Relaxed surfaces of Cu12RhGa3 (P4/mmm)

Miller indices refer to the conventional cell with roughly a = 3.6 Å, c = 14.8 Å. A slab's termination, or an adsorbate's site, needn't be the most stable one. Unless it was free, the lattice is the bulk crystal's, which may come from another functional.

A (114) slab (48 Cu, 12 Ga and 4 Rh atoms), relaxed in RPBE:
64
Lattice="5.2458 0 0 0 18.437 0 0 0 20.9828" pbc="T T F"
Ga 2.623 3.055 7.03
Cu 0 3.065 7.118
Ga 2.623 12.356 7.13
Cu 1.315 0.747 7.222
Cu 3.931 0.747 7.222
Cu 1.294 5.318 7.22
Cu 3.952 5.318 7.22
Ga 2.623 7.806 7.239
Cu 1.307 10.085 7.334
Cu 3.939 10.085 7.334
Cu 0 12.397 7.315
Cu 1.313 14.645 7.332
Cu 3.933 14.645 7.332
Cu 0 16.912 7.28
Cu 2.623 16.907 7.295
Rh 0 7.667 7.488
Cu 2.623 1.522 9.332
Ga 0 1.605 9.313
Cu 1.328 3.841 9.335
Cu 3.918 3.841 9.335
Rh 2.623 6.26 9.38
Ga 0 10.893 9.445
Cu 0 15.43 9.411
Cu 2.623 15.425 9.409
Cu 1.309 17.69 9.352
Cu 3.937 17.69 9.352
Ga 0 6.198 9.495
Cu 1.328 8.655 9.546
Cu 3.917 8.655 9.546
Cu 2.623 10.966 9.516
Cu 1.309 13.193 9.487
Cu 3.937 13.193 9.487
Cu 1.294 2.319 11.437
Cu 3.951 2.319 11.437
Cu 0 0.008 11.466
Ga 2.623 0.081 11.538
Ga 2.623 4.776 11.488
Cu 1.314 16.219 11.496
Cu 3.932 16.219 11.496
Rh 0 4.715 11.603
Cu 1.295 7.133 11.648
Cu 3.951 7.133 11.648
Cu 1.314 11.721 11.631
Cu 3.932 11.721 11.631
Cu 0 13.986 11.574
Cu 2.623 13.981 11.572
Ga 2.623 9.369 11.669
Cu 0 9.452 11.65
Rh 2.623 3.308 13.495
Cu 1.316 0.889 13.648
Cu 3.93 0.889 13.648
Ga 0 3.168 13.744
Cu 0 12.504 13.688
Cu 2.623 12.499 13.703
Cu 1.31 14.766 13.651
Cu 3.936 14.766 13.651
Cu 2.623 17.014 13.667
Cu 1.329 5.656 13.763
Cu 3.917 5.656 13.763
Cu 1.308 10.227 13.761
Cu 3.937 10.227 13.761
Cu 2.623 7.91 13.865
Ga 0 17.055 13.853
Ga 0 7.919 13.953

A (114) slab with H added as an adsorbate (48 Cu, 12 Ga, 1 H and 4 Rh atoms), relaxed in RPBE with the first 32 atoms held:
65
Lattice="5.2458 0 0 0 18.437 0 0 0 20.9828" pbc="T T F"
Ga 2.623 3.055 5.78
Cu 0 3.065 5.868
Ga 2.623 12.356 5.88
Cu 1.315 0.747 5.972
Cu 3.931 0.747 5.972
Cu 1.294 5.318 5.97
Cu 3.952 5.318 5.97
Ga 2.623 7.806 5.989
Cu 0 16.912 6.03
Cu 2.623 16.907 6.045
Cu 1.307 10.085 6.084
Cu 3.939 10.085 6.084
Cu 0 12.397 6.065
Cu 1.313 14.645 6.082
Cu 3.933 14.645 6.082
Rh 0 7.667 6.238
Cu 2.623 1.522 8.082
Ga 0 1.605 8.063
Cu 1.328 3.841 8.085
Cu 3.918 3.841 8.085
Rh 2.623 6.26 8.13
Cu 1.309 17.69 8.102
Cu 3.937 17.69 8.102
Ga 0 6.198 8.245
Ga 0 10.893 8.195
Cu 1.309 13.193 8.237
Cu 3.937 13.193 8.237
Cu 0 15.43 8.161
Cu 2.623 15.425 8.159
Cu 1.328 8.655 8.296
Cu 3.917 8.655 8.296
Cu 2.623 10.966 8.266
Cu 1.301 2.324 10.198
Cu 3.945 2.324 10.198
Ga 2.623 4.749 10.245
Cu 1.314 16.212 10.243
Cu 3.932 16.212 10.243
Cu 0 18.435 10.21
Ga 2.623 0.071 10.286
Rh 0 4.727 10.339
Cu 0 13.985 10.319
Cu 2.623 13.98 10.319
Cu 1.303 7.119 10.409
Cu 3.942 7.119 10.409
Cu 0 9.44 10.405
Ga 2.623 9.363 10.414
Cu 1.312 11.721 10.383
Cu 3.934 11.721 10.383
Rh 2.623 3.32 12.314
Cu 1.318 0.879 12.386
Cu 3.928 0.879 12.386
Cu 0 12.504 12.443
Cu 1.311 14.761 12.398
Cu 3.935 14.761 12.398
Cu 2.623 17.004 12.417
Ga 0 3.157 12.47
Cu 1.322 5.657 12.549
Cu 3.924 5.657 12.549
Cu 1.304 10.233 12.509
Cu 3.942 10.233 12.509
Cu 2.623 12.497 12.457
Cu 2.623 7.949 12.603
Ga 0 17.046 12.601
Ga 0 7.901 12.7
H 2.623 4.704 13.393

A (114) slab with H added as an adsorbate (48 Cu, 12 Ga, 1 H and 4 Rh atoms), relaxed in RPBE with the first 32 atoms held:
65
Lattice="5.2458 0 0 0 18.437 0 0 0 20.9828" pbc="T T F"
Ga 2.623 3.055 5.78
Cu 0 3.065 5.868
Ga 2.623 12.356 5.88
Cu 1.315 0.747 5.972
Cu 3.931 0.747 5.972
Cu 1.294 5.318 5.97
Cu 3.952 5.318 5.97
Ga 2.623 7.806 5.989
Cu 0 16.912 6.03
Cu 2.623 16.907 6.045
Cu 1.307 10.085 6.084
Cu 3.939 10.085 6.084
Cu 0 12.397 6.065
Cu 1.313 14.645 6.082
Cu 3.933 14.645 6.082
Rh 0 7.667 6.238
Cu 2.623 1.522 8.082
Ga 0 1.605 8.063
Cu 1.328 3.841 8.085
Cu 3.918 3.841 8.085
Rh 2.623 6.26 8.13
Cu 1.309 17.69 8.102
Cu 3.937 17.69 8.102
Ga 0 6.198 8.245
Ga 0 10.893 8.195
Cu 1.309 13.193 8.237
Cu 3.937 13.193 8.237
Cu 0 15.43 8.161
Cu 2.623 15.425 8.159
Cu 1.328 8.655 8.296
Cu 3.917 8.655 8.296
Cu 2.623 10.966 8.266
Cu 0 0.001 10.218
Cu 1.294 2.316 10.184
Cu 3.952 2.316 10.184
Ga 2.623 4.78 10.236
Cu 1.314 16.212 10.242
Cu 3.931 16.212 10.242
Ga 2.623 0.071 10.294
Rh 0 4.714 10.343
Cu 0 13.976 10.316
Cu 2.623 13.973 10.316
Cu 1.307 7.142 10.409
Cu 3.939 7.142 10.409
Ga 2.623 9.357 10.387
Cu 1.321 11.698 10.401
Cu 3.925 11.698 10.401
Cu 0 9.448 10.48
Rh 2.623 3.301 12.233
Cu 1.315 0.891 12.402
Cu 3.931 0.891 12.402
Cu 0 12.497 12.438
Cu 1.307 14.768 12.395
Cu 3.939 14.768 12.395
Cu 2.623 17.014 12.42
Ga 0 3.178 12.5
Cu 1.34 5.655 12.508
Cu 3.906 5.655 12.508
Cu 2.623 12.537 12.452
Cu 1.317 10.215 12.582
Cu 3.928 10.215 12.582
Ga 0 17.052 12.592
Ga 0 7.864 12.676
Cu 2.623 7.922 12.729
H 2.623 9.53 13.517

A (114) slab with H added as an adsorbate (48 Cu, 12 Ga, 1 H and 4 Rh atoms), relaxed in RPBE with the first 32 atoms held:
65
Lattice="5.2458 0 0 0 18.437 0 0 0 20.9828" pbc="T T F"
Ga 2.623 3.055 5.78
Cu 0 3.065 5.868
Ga 2.623 12.356 5.88
Cu 1.315 0.747 5.972
Cu 3.931 0.747 5.972
Cu 1.294 5.318 5.97
Cu 3.952 5.318 5.97
Ga 2.623 7.806 5.989
Cu 0 16.912 6.03
Cu 2.623 16.907 6.045
Cu 1.307 10.085 6.084
Cu 3.939 10.085 6.084
Cu 0 12.397 6.065
Cu 1.313 14.645 6.082
Cu 3.933 14.645 6.082
Rh 0 7.667 6.238
Cu 2.623 1.522 8.082
Ga 0 1.605 8.063
Cu 1.328 3.841 8.085
Cu 3.918 3.841 8.085
Rh 2.623 6.26 8.13
Cu 1.309 17.69 8.102
Cu 3.937 17.69 8.102
Ga 0 6.198 8.245
Ga 0 10.893 8.195
Cu 1.309 13.193 8.237
Cu 3.937 13.193 8.237
Cu 0 15.43 8.161
Cu 2.623 15.425 8.159
Cu 1.328 8.655 8.296
Cu 3.917 8.655 8.296
Cu 2.623 10.966 8.266
Cu 1.3 2.312 10.19
Cu 3.946 2.312 10.19
Ga 2.623 4.771 10.241
Cu 1.307 16.198 10.239
Cu 3.939 16.198 10.239
Cu 0 0.005 10.26
Ga 2.623 0.046 10.269
Cu 0 13.967 10.319
Cu 2.623 13.968 10.321
Rh 0 4.698 10.352
Cu 1.293 7.129 10.391
Cu 3.953 7.129 10.391
Cu 0 9.446 10.404
Ga 2.623 9.354 10.424
Cu 1.315 11.711 10.385
Cu 3.931 11.711 10.385
Rh 2.623 3.289 12.31
Cu 1.298 0.864 12.421
Cu 3.947 0.864 12.421
Cu 0 12.486 12.445
Cu 1.308 14.744 12.398
Cu 3.938 14.744 12.398
Cu 2.623 16.966 12.39
Ga 0 3.198 12.49
Cu 1.334 5.658 12.503
Cu 3.912 5.658 12.503
Cu 1.309 10.216 12.517
Cu 3.937 10.216 12.517
Cu 2.623 12.486 12.461
Cu 2.623 7.906 12.62
Ga 0 17.031 12.612
Ga 0 7.907 12.712
H 2.623 1.76 13.206

A (114) slab with CH3 added as an adsorbate (1 C, 48 Cu, 12 Ga, 3 H and 4 Rh atoms), relaxed in RPBE with the first 32 atoms held:
68
Lattice="5.2458 0 0 0 18.437 0 0 0 20.9828" pbc="T T F"
Ga 2.623 3.055 5.78
Cu 0 3.065 5.868
Ga 2.623 12.356 5.88
Cu 1.315 0.747 5.972
Cu 3.931 0.747 5.972
Cu 1.294 5.318 5.97
Cu 3.952 5.318 5.97
Ga 2.623 7.806 5.989
Cu 0 16.912 6.03
Cu 2.623 16.907 6.045
Cu 1.307 10.085 6.084
Cu 3.939 10.085 6.084
Cu 0 12.397 6.065
Cu 1.313 14.645 6.082
Cu 3.933 14.645 6.082
Rh 0 7.667 6.238
Cu 2.623 1.522 8.082
Ga 0 1.605 8.063
Cu 1.328 3.841 8.085
Cu 3.918 3.841 8.085
Rh 2.623 6.26 8.13
Cu 1.309 17.69 8.102
Cu 3.937 17.69 8.102
Ga 0 6.198 8.245
Ga 0 10.893 8.195
Cu 1.309 13.193 8.237
Cu 3.937 13.193 8.237
Cu 0 15.43 8.161
Cu 2.623 15.425 8.159
Cu 1.328 8.655 8.296
Cu 3.917 8.655 8.296
Cu 2.623 10.966 8.266
Cu 0 0 10.201
Cu 1.313 2.327 10.197
Cu 3.933 2.327 10.197
Cu 1.312 16.21 10.243
Cu 3.934 16.21 10.243
Ga 2.623 0.063 10.278
Ga 2.623 4.743 10.261
Cu 0 13.984 10.32
Cu 2.623 13.981 10.319
Rh 0 4.743 10.354
Cu 1.307 7.116 10.419
Cu 3.939 7.116 10.419
Cu 0 9.448 10.397
Ga 2.623 9.37 10.402
Cu 1.312 11.725 10.384
Cu 3.934 11.725 10.384
Rh 2.623 3.308 12.332
Cu 1.321 0.858 12.38
Cu 3.924 0.858 12.38
Ga 0 3.111 12.395
Cu 0 12.505 12.446
Cu 1.311 14.758 12.399
Cu 3.935 14.758 12.399
Cu 2.623 16.997 12.416
Cu 1.304 10.241 12.508
Cu 3.942 10.241 12.508
Cu 2.623 12.498 12.46
Cu 1.344 5.632 12.567
Cu 3.902 5.632 12.567
Cu 2.623 7.972 12.572
Ga 0 17.039 12.598
Ga 0 7.909 12.661
C 2.623 4.795 14.247
H 2.623 3.754 14.619
H 1.742 5.289 14.697
H 3.504 5.289 14.697

A (114) slab with CH3 added as an adsorbate (1 C, 48 Cu, 12 Ga, 3 H and 4 Rh atoms), relaxed in RPBE with the first 32 atoms held:
68
Lattice="5.2458 0 0 0 18.437 0 0 0 20.9828" pbc="T T F"
Ga 2.623 3.055 5.78
Cu 0 3.065 5.868
Ga 2.623 12.356 5.88
Cu 1.315 0.747 5.972
Cu 3.931 0.747 5.972
Cu 1.294 5.318 5.97
Cu 3.952 5.318 5.97
Ga 2.623 7.806 5.989
Cu 0 16.912 6.03
Cu 2.623 16.907 6.045
Cu 1.307 10.085 6.084
Cu 3.939 10.085 6.084
Cu 0 12.397 6.065
Cu 1.313 14.645 6.082
Cu 3.933 14.645 6.082
Rh 0 7.667 6.238
Cu 2.623 1.522 8.082
Ga 0 1.605 8.063
Cu 1.328 3.841 8.085
Cu 3.918 3.841 8.085
Rh 2.623 6.26 8.13
Cu 1.309 17.69 8.102
Cu 3.937 17.69 8.102
Ga 0 6.198 8.245
Ga 0 10.893 8.195
Cu 1.309 13.193 8.237
Cu 3.937 13.193 8.237
Cu 0 15.43 8.161
Cu 2.623 15.425 8.159
Cu 1.328 8.655 8.296
Cu 3.917 8.655 8.296
Cu 2.623 10.966 8.266
Cu 5.245 0.012 10.204
Cu 1.314 2.338 10.213
Cu 3.93 2.338 10.213
Cu 1.311 16.216 10.244
Cu 3.934 16.216 10.244
Ga 2.622 0.071 10.282
Ga 2.622 4.725 10.284
Rh 5.245 4.724 10.322
Cu 0 13.982 10.32
Cu 2.623 13.978 10.317
Cu 1.301 7.121 10.392
Cu 3.944 7.121 10.392
Cu 0 9.436 10.403
Ga 2.623 9.358 10.417
Cu 1.313 11.716 10.383
Cu 3.932 11.716 10.383
Cu 1.31 0.864 12.382
Cu 3.933 0.864 12.382
Ga 5.243 3.162 12.443
Cu 0 12.497 12.443
Cu 1.312 14.756 12.395
Cu 3.932 14.756 12.395
Cu 2.622 17.002 12.42
Rh 2.62 3.301 12.474
Cu 1.323 5.657 12.498
Cu 3.92 5.657 12.497
Cu 1.308 10.225 12.51
Cu 3.937 10.225 12.51
Cu 2.623 12.492 12.457
Cu 2.622 7.915 12.604
Ga 5.245 17.035 12.605
Ga 5.245 7.911 12.704
C 2.611 3.573 14.615
H 2.631 2.548 15.006
H 1.71 4.082 14.978
H 3.49 4.118 14.978

A (114) slab with CH3 added as an adsorbate (1 C, 48 Cu, 12 Ga, 3 H and 4 Rh atoms), relaxed in RPBE with the first 32 atoms held:
68
Lattice="5.2458 0 0 0 18.437 0 0 0 20.9828" pbc="T T F"
Ga 2.623 3.055 5.78
Cu 0 3.065 5.868
Ga 2.623 12.356 5.88
Cu 1.315 0.747 5.972
Cu 3.931 0.747 5.972
Cu 1.294 5.318 5.97
Cu 3.952 5.318 5.97
Ga 2.623 7.806 5.989
Cu 0 16.912 6.03
Cu 2.623 16.907 6.045
Cu 1.307 10.085 6.084
Cu 3.939 10.085 6.084
Cu 0 12.397 6.065
Cu 1.313 14.645 6.082
Cu 3.933 14.645 6.082
Rh 0 7.667 6.238
Cu 2.623 1.522 8.082
Ga 0 1.605 8.063
Cu 1.328 3.841 8.085
Cu 3.918 3.841 8.085
Rh 2.623 6.26 8.13
Cu 1.309 17.69 8.102
Cu 3.937 17.69 8.102
Ga 0 6.198 8.245
Ga 0 10.893 8.195
Cu 1.309 13.193 8.237
Cu 3.937 13.193 8.237
Cu 0 15.43 8.161
Cu 2.623 15.425 8.159
Cu 1.328 8.655 8.296
Cu 3.917 8.655 8.296
Cu 2.623 10.966 8.266
Cu 0 0.005 10.217
Cu 1.294 2.312 10.183
Cu 3.952 2.312 10.183
Ga 2.623 4.768 10.233
Cu 1.314 16.218 10.24
Cu 3.932 16.218 10.24
Ga 2.623 0.072 10.295
Rh 0 4.707 10.343
Cu 0 13.982 10.309
Cu 2.623 13.978 10.306
Cu 1.3 7.132 10.387
Cu 3.946 7.132 10.387
Ga 2.623 9.361 10.406
Cu 1.321 11.692 10.397
Cu 3.925 11.692 10.397
Cu 0 9.466 10.554
Rh 2.623 3.283 12.239
Cu 1.314 0.885 12.407
Cu 3.932 0.885 12.407
Cu 0 12.519 12.41
Cu 2.623 12.574 12.416
Cu 1.307 14.782 12.39
Cu 3.939 14.782 12.39
Cu 2.623 17.021 12.424
Ga 0 3.163 12.502
Cu 1.333 5.621 12.505
Cu 3.913 5.621 12.505
Ga 0 7.839 12.642
Cu 2.623 7.853 12.606
Cu 1.364 10.212 12.64
Cu 3.882 10.212 12.64
Ga 0 17.056 12.595
C 2.623 9.984 14.426
H 1.747 10.532 14.818
H 3.499 10.532 14.818
H 2.623 8.985 14.879
